Relaxed structures from a DFT study of Be in place of Al at the 180° domain wall on (10-10) in wurtzite AlN

They can include metastable forms and reference structures, such as a clean host or a free molecule. Learned potentials proposed many of the starting structures, and made any amorphous part.

The defect with the wall at one place (Al215BeN216, charge -1), relaxed in r2SCAN+rVV10:
432
Lattice="14.9181 0 0 0 12.4148 0 -0.0006 1.5534 24.2525" pbc="T T T"
N 2.72 2.243 0.942
Al 4.641 2.242 0.949
N 7.693 2.242 0.941
Al 9.614 2.243 0.948
N 12.666 2.243 0.942
Al 14.587 2.242 0.95
N 2.72 5.346 0.942
Al 4.641 5.346 0.949
N 7.693 5.346 0.941
Al 9.614 5.346 0.948
N 12.666 5.346 0.942
N 2.72 8.45 0.942
Al 4.641 8.45 0.949
N 7.693 8.45 0.941
Al 9.614 8.45 0.948
N 12.666 8.45 0.942
N 2.721 11.554 0.942
Al 4.641 11.554 0.949
N 7.693 11.554 0.941
Al 9.614 11.554 0.948
N 12.666 11.554 0.942
Al 14.587 5.346 0.95
Al 14.587 8.45 0.95
Al 14.586 11.554 0.95
N 0.251 0.691 1.819
Al 2.139 0.691 1.809
N 5.224 0.691 1.817
Al 7.112 0.691 1.808
N 10.197 0.691 1.816
Al 12.085 0.691 1.808
N 0.251 3.794 1.818
Al 2.139 3.794 1.809
N 5.223 3.794 1.817
Al 7.112 3.794 1.807
N 10.197 3.794 1.816
Al 12.085 3.794 1.808
N 0.251 6.898 1.818
Al 2.139 6.899 1.809
N 5.223 6.898 1.818
Al 7.112 6.898 1.807
N 10.197 6.898 1.816
Al 12.085 6.898 1.808
N 0.251 10.002 1.819
Al 2.139 10.002 1.809
N 5.224 10.002 1.818
Al 7.112 10.002 1.808
N 10.197 10.002 1.816
Al 12.085 10.002 1.808
N 2.73 0.691 3.606
Al 4.625 0.691 3.615
N 7.703 0.691 3.604
Al 9.599 0.691 3.613
N 12.675 0.691 3.604
Al 14.571 0.69 3.617
N 2.73 3.794 3.606
Al 4.625 3.794 3.615
N 7.702 3.794 3.605
Al 9.598 3.794 3.613
N 12.675 3.794 3.604
Al 14.571 3.793 3.616
N 2.73 6.899 3.606
Al 4.625 6.899 3.615
N 7.703 6.898 3.604
Al 9.598 6.899 3.613
N 12.675 6.899 3.604
Al 14.571 6.9 3.616
N 2.73 10.002 3.606
Al 4.625 10.002 3.615
N 7.703 10.002 3.605
Al 9.599 10.002 3.613
N 12.675 10.002 3.604
Al 14.571 10.003 3.617
N 0.243 2.242 4.505
Al 2.142 2.241 4.506
N 5.217 2.242 4.503
Al 7.116 2.242 4.503
N 10.19 2.243 4.5
Al 12.09 2.242 4.503
N 0.244 5.347 4.502
Al 2.143 5.347 4.504
N 5.217 5.346 4.502
Al 7.116 5.346 4.502
N 10.189 5.346 4.5
Al 12.089 5.346 4.502
N 10.19 8.45 4.5
N 0.243 8.451 4.505
Al 2.142 8.451 4.506
N 5.217 8.45 4.503
Al 7.116 8.451 4.503
Al 12.09 8.451 4.504
N 0.244 11.554 4.506
Al 2.142 11.554 4.507
N 5.217 11.554 4.503
Al 7.117 11.554 4.504
N 10.19 11.554 4.5
Al 12.09 11.554 4.504
N 2.73 2.241 6.296
Al 4.628 2.241 6.301
N 7.704 2.243 6.293
Al 9.603 2.242 6.298
N 12.675 2.243 6.292
Al 14.574 2.238 6.307
N 2.731 5.347 6.294
Al 4.628 5.347 6.3
N 7.703 5.347 6.293
Al 9.602 5.347 6.297
N 12.675 5.347 6.292
Al 14.574 5.347 6.3
N 12.676 8.45 6.292
N 2.73 8.452 6.296
Al 4.628 8.453 6.301
N 7.704 8.45 6.293
Al 9.603 8.452 6.298
Al 14.574 8.455 6.307
N 2.731 11.554 6.295
Al 4.628 11.554 6.301
N 7.706 11.554 6.293
Al 9.605 11.554 6.298
N 12.676 11.554 6.292
Al 14.575 11.554 6.309
N 0.242 0.69 7.2
Al 2.137 0.688 7.201
N 5.22 0.691 7.192
Al 7.118 0.69 7.194
N 10.192 0.691 7.187
Al 12.093 0.69 7.197
N 0.244 3.796 7.189
Al 2.141 3.793 7.194
N 5.218 3.794 7.19
Al 7.116 3.794 7.192
N 10.19 3.795 7.188
Al 12.089 3.794 7.192
N 0.244 6.898 7.19
Al 2.141 6.9 7.194
N 5.218 6.899 7.19
Al 7.116 6.899 7.192
N 10.19 6.898 7.188
Al 12.089 6.899 7.192
N 0.242 10.003 7.2
Al 2.137 10.005 7.201
N 5.22 10.003 7.192
Al 7.118 10.003 7.194
N 10.192 10.002 7.187
Al 12.093 10.004 7.197
N 2.73 0.686 8.986
Al 4.625 0.686 8.991
N 7.714 0.691 8.981
Al 9.618 0.687 8.989
N 12.676 0.695 8.979
Al 14.578 0.667 9.022
N 2.733 3.794 8.982
Al 4.63 3.792 8.988
N 7.705 3.795 8.981
Al 9.606 3.793 8.986
N 12.675 3.797 8.98
Al 14.575 3.79 8.989
N 2.733 6.899 8.982
Al 4.63 6.901 8.988
N 7.705 6.899 8.981
Al 9.605 6.9 8.986
N 12.675 6.897 8.98
Al 14.575 6.903 8.989
N 2.73 10.007 8.986
Al 4.625 10.008 8.991
N 7.714 10.002 8.981
Al 9.618 10.007 8.988
N 12.676 9.998 8.979
Al 14.578 10.027 9.022
N 0.244 2.246 9.875
Al 2.134 2.238 9.874
N 5.22 2.241 9.879
Al 7.117 2.24 9.875
N 10.193 2.245 9.875
Al 12.092 2.24 9.876
N 0.244 5.347 9.875
Al 2.137 5.347 9.873
N 5.218 5.347 9.877
Al 7.113 5.347 9.873
N 10.19 5.347 9.877
Al 12.087 5.347 9.874
N 0.244 8.447 9.875
N 10.193 8.448 9.875
Al 2.134 8.456 9.874
N 5.22 8.452 9.879
Al 7.117 8.454 9.875
Al 12.092 8.454 9.876
N 0.223 11.554 9.924
Al 2.093 11.554 9.895
N 5.231 11.554 9.878
Al 7.124 11.554 9.876
N 10.208 11.554 9.876
Al 12.128 11.554 9.903
N 2.732 2.233 11.666
Al 4.617 2.234 11.679
N 7.722 2.243 11.667
Al 9.615 2.238 11.679
N 12.682 2.247 11.665
Al 14.573 2.2 11.679
N 2.735 5.347 11.667
Al 4.622 5.347 11.677
N 7.712 5.347 11.667
Al 9.602 5.347 11.678
N 12.683 5.347 11.667
Al 14.572 5.347 11.676
N 12.682 8.447 11.665
N 2.732 8.46 11.666
Al 4.617 8.46 11.679
N 7.722 8.451 11.667
Al 9.615 8.456 11.679
Al 14.573 8.494 11.679
N 2.756 11.554 11.661
Al 4.625 11.554 11.676
N 7.73 11.554 11.667
Al 9.627 11.554 11.676
N 12.734 11.554 11.664
Be 14.539 11.554 11.679
N 0.229 3.786 12.534
Al 2.146 3.787 12.528
N 5.207 3.792 12.536
Al 7.129 3.792 12.531
N 10.183 3.797 12.541
Al 12.107 3.791 12.532
N 0.229 6.908 12.534
Al 2.146 6.907 12.528
N 5.207 6.901 12.536
Al 7.129 6.902 12.531
N 10.183 6.897 12.541
Al 12.107 6.903 12.532
Al 2.094 10.028 12.509
N 5.223 10.003 12.535
Al 7.138 10.005 12.532
N 10.203 10.002 12.538
Al 12.157 10.028 12.527
N 0.197 10.056 12.515
N 0.197 13.053 12.515
Al 2.094 13.081 12.509
N 5.223 13.105 12.535
Al 7.138 13.104 12.532
N 10.203 13.106 12.538
Al 12.157 13.08 12.527
Al 0.33 3.79 14.409
N 2.252 3.795 14.409
Al 5.302 3.793 14.413
N 7.224 3.794 14.412
Al 10.282 3.795 14.415
N 12.2 3.796 14.415
Al 0.33 6.904 14.409
N 2.252 6.899 14.409
Al 5.302 6.901 14.413
N 7.224 6.9 14.412
Al 10.282 6.899 14.415
N 12.199 6.898 14.415
Al 0.306 10.019 14.377
N 2.239 10.005 14.399
Al 5.304 10.005 14.409
N 7.227 10.003 14.414
Al 10.295 10.003 14.407
N 12.206 10.002 14.419
Al 0.306 13.09 14.377
N 2.239 13.104 14.399
Al 5.304 13.104 14.409
N 7.227 13.105 14.414
Al 10.295 13.106 14.407
N 12.206 13.107 14.419
Al 2.824 2.233 15.259
N 4.719 2.241 15.282
Al 7.81 2.241 15.271
N 9.698 2.242 15.284
Al 12.785 2.242 15.273
N 14.669 2.239 15.282
Al 2.832 5.347 15.267
N 4.722 5.347 15.283
Al 7.807 5.347 15.271
N 9.695 5.347 15.286
Al 12.783 5.347 15.273
N 14.67 5.347 15.283
Al 2.825 8.461 15.259
N 4.719 8.453 15.282
Al 7.81 8.453 15.271
N 9.698 8.452 15.284
Al 12.785 8.452 15.273
N 14.669 8.455 15.282
Al 2.821 11.554 15.256
N 4.717 11.554 15.281
Al 7.814 11.554 15.271
N 9.702 11.554 15.283
Al 12.786 11.555 15.276
N 14.665 11.554 15.297
Al 0.349 2.239 17.069
N 2.245 2.242 17.07
Al 5.318 2.243 17.072
N 7.216 2.244 17.073
Al 10.295 2.242 17.076
N 12.19 2.244 17.077
Al 0.349 5.347 17.073
N 2.245 5.347 17.072
Al 5.32 5.347 17.075
N 7.216 5.347 17.074
Al 10.295 5.347 17.077
N 12.19 5.347 17.076
Al 0.349 8.456 17.069
N 2.245 8.452 17.07
Al 5.318 8.452 17.073
N 7.216 8.451 17.073
Al 10.295 8.452 17.076
N 12.19 8.451 17.077
Al 0.35 11.555 17.072
N 2.246 11.555 17.071
Al 5.318 11.555 17.071
N 7.216 11.555 17.073
Al 10.295 11.555 17.075
N 12.188 11.555 17.08
Al 2.83 3.794 17.96
N 4.73 3.795 17.969
Al 7.803 3.795 17.964
N 9.703 3.795 17.97
Al 12.779 3.795 17.965
N 14.678 3.794 17.968
Al 2.83 6.901 17.96
N 4.73 6.899 17.969
Al 7.804 6.9 17.964
N 9.703 6.899 17.97
Al 12.779 6.9 17.965
N 14.678 6.901 17.968
Al 2.831 10.004 17.96
N 4.731 10.003 17.969
Al 7.803 10.003 17.963
N 9.702 10.003 17.971
Al 12.779 10.003 17.966
N 14.677 10.003 17.973
Al 2.831 13.105 17.96
N 4.731 13.106 17.969
Al 7.803 13.106 17.963
N 9.702 13.106 17.971
Al 12.779 13.106 17.966
N 14.677 13.106 17.973
Al 0.346 3.795 19.76
N 2.245 3.795 19.76
Al 5.317 3.795 19.761
N 7.217 3.796 19.762
Al 10.291 3.795 19.762
N 12.19 3.796 19.763
Al 0.346 6.9 19.76
N 2.245 6.9 19.76
Al 5.317 6.9 19.761
N 7.217 6.899 19.762
Al 10.291 6.899 19.762
N 12.19 6.899 19.763
Al 0.346 10.003 19.762
N 2.246 10.003 19.761
Al 5.317 10.003 19.761
N 7.217 10.003 19.762
Al 10.291 10.003 19.762
N 12.19 10.003 19.764
Al 0.346 13.107 19.762
N 2.246 13.107 19.761
Al 5.317 13.106 19.761
N 7.217 13.107 19.762
Al 10.291 13.106 19.762
N 12.19 13.107 19.764
Al 2.836 2.244 20.649
Al 2.835 5.348 20.649
Al 7.808 5.347 20.65
Al 2.835 8.451 20.649
Al 2.835 11.555 20.649
N 4.731 2.244 20.659
Al 7.808 2.244 20.65
N 9.704 2.244 20.659
Al 12.782 2.244 20.651
N 14.677 2.244 20.66
N 4.731 5.347 20.658
N 9.704 5.347 20.659
Al 12.782 5.348 20.651
N 14.678 5.348 20.658
N 4.731 8.451 20.659
Al 7.808 8.451 20.65
N 9.704 8.451 20.659
Al 12.782 8.451 20.651
N 14.677 8.451 20.66
N 4.731 11.555 20.659
Al 7.808 11.555 20.65
N 9.703 11.555 20.659
Al 12.781 11.555 20.651
N 14.677 11.555 20.66
N 2.238 2.244 22.447
N 7.21 2.244 22.447
N 12.183 2.244 22.448
N 2.238 5.348 22.446
N 7.21 5.348 22.446
N 12.183 5.348 22.447
N 2.238 8.451 22.447
N 7.21 8.451 22.447
N 12.183 8.451 22.448
N 2.238 11.555 22.447
N 7.21 11.555 22.447
N 12.183 11.555 22.448
Al 0.349 2.244 22.457
Al 5.321 2.244 22.457
Al 10.294 2.244 22.457
Al 0.349 5.348 22.456
Al 5.321 5.348 22.456
Al 10.294 5.348 22.457
Al 0.349 8.451 22.457
Al 5.321 8.451 22.457
Al 10.294 8.451 22.457
Al 0.349 11.555 22.457
Al 5.321 11.555 22.457
Al 10.294 11.555 22.457
Al 2.82 3.796 23.316
N 4.74 3.796 23.322
Al 7.792 3.796 23.315
N 9.713 3.796 23.322
Al 12.766 3.796 23.316
N 14.686 3.796 23.323
Al 2.82 6.899 23.316
N 4.74 6.899 23.323
Al 7.792 6.899 23.315
N 9.713 6.899 23.322
Al 12.766 6.899 23.316
N 14.686 6.899 23.323
Al 2.82 10.003 23.316
N 4.74 10.003 23.323
Al 7.792 10.003 23.315
N 9.712 10.003 23.322
Al 12.766 10.003 23.316
N 14.686 10.003 23.323
Al 2.82 13.107 23.316
N 4.74 13.107 23.323
Al 7.792 13.107 23.315
N 9.713 13.107 23.322
Al 12.766 13.107 23.316
N 14.686 13.107 23.323

The defect with the wall at one place (Al215BeN216, charge -1), relaxed in r2SCAN+rVV10:
432
Lattice="14.9181 0 0 0 12.4148 0 -0.0006 1.5534 24.2525" pbc="T T T"
N 2.72 2.242 0.942
Al 4.64 2.242 0.949
N 7.693 2.243 0.941
Al 9.613 2.242 0.948
N 12.666 2.242 0.941
Al 14.586 2.242 0.95
N 2.72 5.346 0.942
Al 4.64 5.346 0.949
N 7.693 5.346 0.941
Al 9.613 5.346 0.949
N 12.666 5.346 0.942
N 7.693 8.45 0.941
Al 9.613 8.45 0.949
N 12.666 8.45 0.942
N 2.72 8.45 0.942
Al 4.64 8.45 0.949
N 2.72 11.554 0.942
Al 4.64 11.554 0.949
N 7.693 11.554 0.941
Al 9.613 11.554 0.949
N 12.666 11.554 0.942
Al 14.586 5.346 0.95
Al 14.586 8.45 0.95
Al 14.586 11.554 0.95
N 0.251 0.691 1.819
Al 2.139 0.69 1.809
N 5.223 0.691 1.817
Al 7.112 0.691 1.808
N 10.196 0.691 1.816
Al 12.085 0.691 1.808
N 0.251 3.794 1.818
Al 2.139 3.794 1.809
N 5.223 3.794 1.817
Al 7.112 3.794 1.807
N 10.196 3.794 1.816
Al 12.085 3.794 1.807
N 0.251 6.898 1.818
Al 2.139 6.898 1.809
N 5.223 6.898 1.817
Al 7.112 6.898 1.807
N 10.196 6.898 1.816
Al 12.085 6.898 1.807
N 0.251 10.002 1.819
Al 2.139 10.002 1.809
N 5.223 10.002 1.818
Al 7.112 10.002 1.808
N 10.196 10.002 1.816
Al 12.085 10.002 1.808
N 2.73 0.69 3.606
Al 4.625 0.69 3.615
N 7.703 0.691 3.604
Al 9.599 0.691 3.613
N 12.675 0.691 3.604
Al 14.571 0.69 3.617
N 2.729 3.794 3.606
Al 4.625 3.794 3.615
N 7.702 3.794 3.604
Al 9.598 3.794 3.613
N 12.675 3.794 3.604
Al 14.571 3.793 3.616
N 2.729 6.899 3.606
Al 4.625 6.899 3.615
N 7.702 6.898 3.604
Al 9.598 6.899 3.613
N 12.675 6.898 3.604
Al 14.571 6.9 3.616
N 2.73 10.002 3.606
Al 4.625 10.002 3.615
N 7.703 10.002 3.604
Al 9.599 10.002 3.613
N 12.675 10.002 3.604
Al 14.571 10.003 3.617
N 0.243 2.242 4.505
Al 2.142 2.241 4.507
N 5.217 2.242 4.503
Al 7.116 2.242 4.503
N 10.19 2.243 4.5
Al 12.09 2.242 4.503
N 0.244 5.346 4.502
Al 2.143 5.346 4.504
N 5.216 5.346 4.502
Al 7.116 5.346 4.502
N 10.189 5.346 4.5
Al 12.089 5.346 4.502
N 10.19 8.45 4.5
N 0.243 8.451 4.505
Al 2.142 8.452 4.507
N 5.217 8.45 4.503
Al 7.116 8.451 4.503
Al 12.09 8.451 4.503
N 0.243 11.554 4.506
Al 2.142 11.554 4.507
N 5.217 11.554 4.503
Al 7.116 11.554 4.504
N 10.19 11.554 4.5
Al 12.09 11.554 4.504
N 2.73 2.24 6.297
Al 4.627 2.24 6.301
N 7.704 2.243 6.293
Al 9.603 2.241 6.298
N 12.676 2.243 6.292
Al 14.574 2.237 6.307
N 2.731 5.347 6.295
Al 4.628 5.347 6.299
N 7.704 5.346 6.293
Al 9.602 5.346 6.297
N 12.675 5.346 6.291
Al 14.574 5.347 6.299
N 2.73 8.453 6.297
Al 4.627 8.453 6.301
N 7.705 8.451 6.293
Al 9.603 8.452 6.298
N 12.676 8.45 6.292
Al 14.574 8.456 6.307
N 2.731 11.554 6.296
Al 4.627 11.554 6.301
N 7.705 11.554 6.293
Al 9.605 11.554 6.298
N 12.677 11.554 6.292
Al 14.575 11.554 6.309
N 0.242 0.689 7.201
Al 2.137 0.688 7.203
N 5.219 0.69 7.193
Al 7.118 0.69 7.195
N 10.193 0.691 7.187
Al 12.094 0.69 7.198
N 0.244 3.796 7.189
Al 2.141 3.793 7.195
N 5.218 3.794 7.19
Al 7.116 3.794 7.192
N 10.19 3.795 7.188
Al 12.09 3.794 7.192
N 0.244 6.898 7.189
Al 2.141 6.9 7.195
N 5.218 6.899 7.19
Al 7.116 6.899 7.192
N 10.19 6.898 7.188
Al 12.09 6.899 7.192
N 0.242 10.004 7.201
Al 2.137 10.006 7.203
N 5.219 10.003 7.193
Al 7.118 10.003 7.195
N 10.193 10.002 7.186
Al 12.094 10.004 7.198
N 2.73 0.685 8.988
Al 4.624 0.685 8.99
N 7.714 0.691 8.981
Al 9.616 0.687 8.987
N 12.676 0.695 8.979
Al 14.578 0.666 9.023
N 2.733 3.794 8.983
Al 4.629 3.792 8.987
N 7.705 3.795 8.981
Al 9.605 3.793 8.985
N 12.676 3.797 8.979
Al 14.575 3.79 8.988
N 2.733 6.899 8.983
Al 4.629 6.901 8.987
N 7.705 6.899 8.981
Al 9.605 6.9 8.985
N 12.676 6.897 8.979
Al 14.575 6.903 8.988
N 2.73 10.008 8.988
Al 4.624 10.008 8.99
N 7.714 10.002 8.981
Al 9.616 10.007 8.987
N 12.676 9.999 8.979
Al 14.578 10.027 9.023
N 0.245 2.247 9.874
Al 2.137 2.238 9.881
N 5.221 2.241 9.878
Al 7.12 2.24 9.879
N 10.194 2.245 9.875
Al 12.095 2.24 9.879
N 0.245 5.347 9.874
Al 2.141 5.347 9.878
N 5.219 5.347 9.877
Al 7.117 5.347 9.878
N 10.191 5.347 9.876
Al 12.09 5.347 9.878
N 0.245 8.447 9.874
N 10.194 8.448 9.875
Al 2.137 8.456 9.881
N 5.221 8.452 9.878
Al 7.12 8.453 9.879
Al 12.095 8.454 9.879
N 0.221 11.554 9.931
Al 2.095 11.554 9.906
N 5.232 11.554 9.877
Al 7.127 11.554 9.879
N 10.208 11.554 9.876
Al 12.13 11.554 9.906
N 2.729 2.235 11.671
Al 4.624 2.236 11.673
N 7.714 2.243 11.669
Al 9.618 2.238 11.673
N 12.676 2.247 11.666
Al 14.579 2.2 11.673
N 2.73 5.347 11.67
Al 4.628 5.347 11.672
N 7.706 5.347 11.669
Al 9.607 5.347 11.672
N 12.676 5.347 11.669
Al 14.577 5.347 11.67
N 12.676 8.447 11.666
N 2.729 8.458 11.671
Al 4.624 8.458 11.673
N 7.714 8.45 11.669
Al 9.618 8.455 11.673
Al 14.579 8.494 11.673
N 2.754 11.554 11.668
Al 4.632 11.554 11.671
N 7.721 11.554 11.669
Al 9.628 11.554 11.671
N 12.721 11.554 11.669
Be 14.547 11.554 11.671
N 0.219 10.049 12.536
Al 2.091 10.027 12.542
Al 12.128 10.027 12.544
N 0.219 13.059 12.536
Al 2.091 13.081 12.542
Al 12.128 13.081 12.544
N 0.241 3.787 12.558
Al 2.133 3.787 12.554
N 5.219 3.793 12.563
Al 7.115 3.792 12.556
N 10.193 3.796 12.566
Al 12.091 3.79 12.556
N 0.241 6.907 12.558
Al 2.133 6.907 12.554
N 5.219 6.901 12.563
Al 7.115 6.901 12.556
N 10.193 6.897 12.566
Al 12.091 6.904 12.556
N 5.231 10.003 12.564
Al 7.123 10.004 12.557
N 10.207 10.002 12.565
N 5.231 13.106 12.564
Al 7.123 13.104 12.557
N 10.207 13.107 12.565
N 2.735 10.006 14.344
Al 14.574 10.023 14.318
N 2.735 13.103 14.344
Al 14.574 13.086 14.318
N 2.737 3.794 14.351
Al 4.623 3.793 14.359
N 7.712 3.795 14.353
Al 9.602 3.794 14.361
N 12.683 3.796 14.354
Al 14.572 3.788 14.354
N 2.737 6.9 14.351
Al 4.623 6.901 14.359
N 7.712 6.899 14.353
Al 9.602 6.9 14.361
N 12.683 6.898 14.354
Al 14.572 6.906 14.354
Al 4.62 10.005 14.353
N 7.72 10.002 14.354
Al 9.613 10.003 14.356
N 12.682 10.003 14.358
Al 4.62 13.104 14.353
N 7.72 13.106 14.354
Al 9.613 13.105 14.356
N 12.682 13.106 14.358
N 0.23 2.234 15.218
Al 2.146 2.236 15.208
N 5.208 2.241 15.224
Al 7.129 2.24 15.216
N 10.182 2.245 15.229
Al 12.106 2.239 15.216
N 0.232 5.347 15.222
Al 2.151 5.347 15.213
N 5.207 5.347 15.225
Al 7.127 5.347 15.217
N 10.18 5.347 15.229
Al 12.102 5.347 15.217
N 10.182 8.449 15.229
N 0.23 8.46 15.218
Al 2.146 8.458 15.208
N 5.208 8.453 15.224
Al 7.129 8.453 15.216
Al 12.106 8.455 15.216
N 0.232 11.554 15.231
Al 2.145 11.554 15.211
N 5.21 11.554 15.223
Al 7.131 11.554 15.216
N 10.183 11.554 15.23
Al 12.107 11.555 15.217
Al 0.329 2.239 17.092
N 2.251 2.243 17.094
Al 5.304 2.243 17.099
N 7.225 2.244 17.099
Al 10.281 2.243 17.102
N 12.199 2.244 17.102
Al 0.331 5.347 17.097
N 2.252 5.347 17.096
Al 5.304 5.347 17.101
N 7.224 5.347 17.099
Al 10.28 5.347 17.103
N 12.198 5.347 17.101
Al 0.329 8.455 17.092
N 2.251 8.452 17.094
Al 5.304 8.452 17.099
N 7.225 8.451 17.099
Al 10.281 8.451 17.102
N 12.199 8.451 17.102
Al 0.33 11.555 17.096
N 2.253 11.555 17.098
Al 5.304 11.555 17.098
N 7.225 11.555 17.099
Al 10.281 11.555 17.102
N 12.198 11.555 17.104
Al 2.832 3.794 17.954
N 4.721 3.795 17.972
Al 7.807 3.795 17.959
N 9.695 3.795 17.974
Al 12.781 3.795 17.959
N 14.669 3.794 17.971
Al 2.832 6.901 17.954
N 4.721 6.9 17.972
Al 7.807 6.899 17.959
N 9.695 6.899 17.975
Al 12.781 6.9 17.959
N 14.669 6.9 17.971
Al 2.832 10.003 17.955
N 4.722 10.003 17.973
Al 7.808 10.003 17.958
N 9.696 10.002 17.975
Al 12.782 10.003 17.959
N 14.669 10.003 17.975
Al 2.832 13.106 17.955
N 4.722 13.106 17.973
Al 7.808 13.106 17.958
N 9.696 13.107 17.975
Al 12.782 13.106 17.959
N 14.668 13.106 17.975
Al 0.347 3.795 19.764
N 2.244 3.795 19.76
Al 5.319 3.795 19.765
N 7.216 3.796 19.762
Al 10.293 3.795 19.767
N 12.19 3.796 19.763
Al 0.347 6.9 19.764
N 2.244 6.9 19.76
Al 5.319 6.899 19.765
N 7.216 6.899 19.762
Al 10.293 6.899 19.767
N 12.19 6.899 19.763
Al 0.348 10.003 19.766
N 2.244 10.003 19.761
Al 5.319 10.003 19.765
N 7.216 10.003 19.762
Al 10.293 10.003 19.767
N 12.189 10.003 19.764
Al 0.348 13.107 19.765
N 2.244 13.107 19.761
Al 5.319 13.107 19.765
N 7.216 13.107 19.762
Al 10.293 13.107 19.767
N 12.189 13.107 19.764
Al 2.833 2.244 20.648
Al 7.806 2.244 20.649
Al 12.78 2.244 20.649
Al 2.833 5.347 20.647
Al 7.806 5.347 20.649
Al 12.78 5.347 20.649
Al 2.833 8.451 20.648
Al 7.806 8.451 20.649
Al 12.78 8.451 20.649
Al 2.833 11.555 20.648
Al 7.806 11.555 20.649
Al 12.78 11.555 20.649
N 4.73 2.244 20.659
N 9.703 2.244 20.659
N 14.676 2.244 20.659
N 4.73 5.347 20.658
N 9.703 5.347 20.659
N 14.677 5.348 20.657
N 4.73 8.451 20.659
N 9.703 8.451 20.659
N 14.676 8.451 20.659
N 4.73 11.555 20.659
N 9.703 11.555 20.659
N 14.676 11.555 20.66
N 2.237 2.244 22.447
N 7.209 2.244 22.447
N 12.182 2.244 22.448
N 2.237 5.348 22.446
N 7.209 5.348 22.447
N 12.182 5.348 22.447
N 2.237 8.451 22.447
N 7.209 8.451 22.447
N 12.182 8.451 22.448
N 2.237 11.555 22.447
N 7.209 11.555 22.447
N 12.182 11.555 22.448
Al 0.349 2.244 22.457
Al 5.321 2.244 22.457
Al 10.294 2.244 22.458
Al 0.349 5.348 22.457
Al 5.32 5.348 22.457
Al 10.294 5.347 22.458
Al 0.349 8.451 22.458
Al 5.321 8.451 22.457
Al 10.294 8.451 22.458
Al 0.349 11.555 22.458
Al 5.321 11.555 22.457
Al 10.294 11.555 22.458
Al 2.819 3.796 23.315
N 4.739 3.796 23.322
Al 7.792 3.796 23.315
N 9.712 3.796 23.322
Al 12.765 3.796 23.316
N 14.686 3.796 23.322
Al 2.819 6.899 23.316
N 4.739 6.899 23.322
Al 7.792 6.899 23.315
N 9.712 6.899 23.322
Al 12.765 6.899 23.316
N 14.686 6.899 23.323
Al 2.819 10.003 23.315
N 4.739 10.003 23.323
Al 7.792 10.003 23.315
N 9.712 10.003 23.322
Al 12.765 10.003 23.316
N 14.686 10.003 23.323
Al 2.819 13.107 23.316
N 4.739 13.107 23.322
Al 7.792 13.107 23.315
N 9.712 13.107 23.322
Al 12.765 13.107 23.316
N 14.686 13.107 23.323
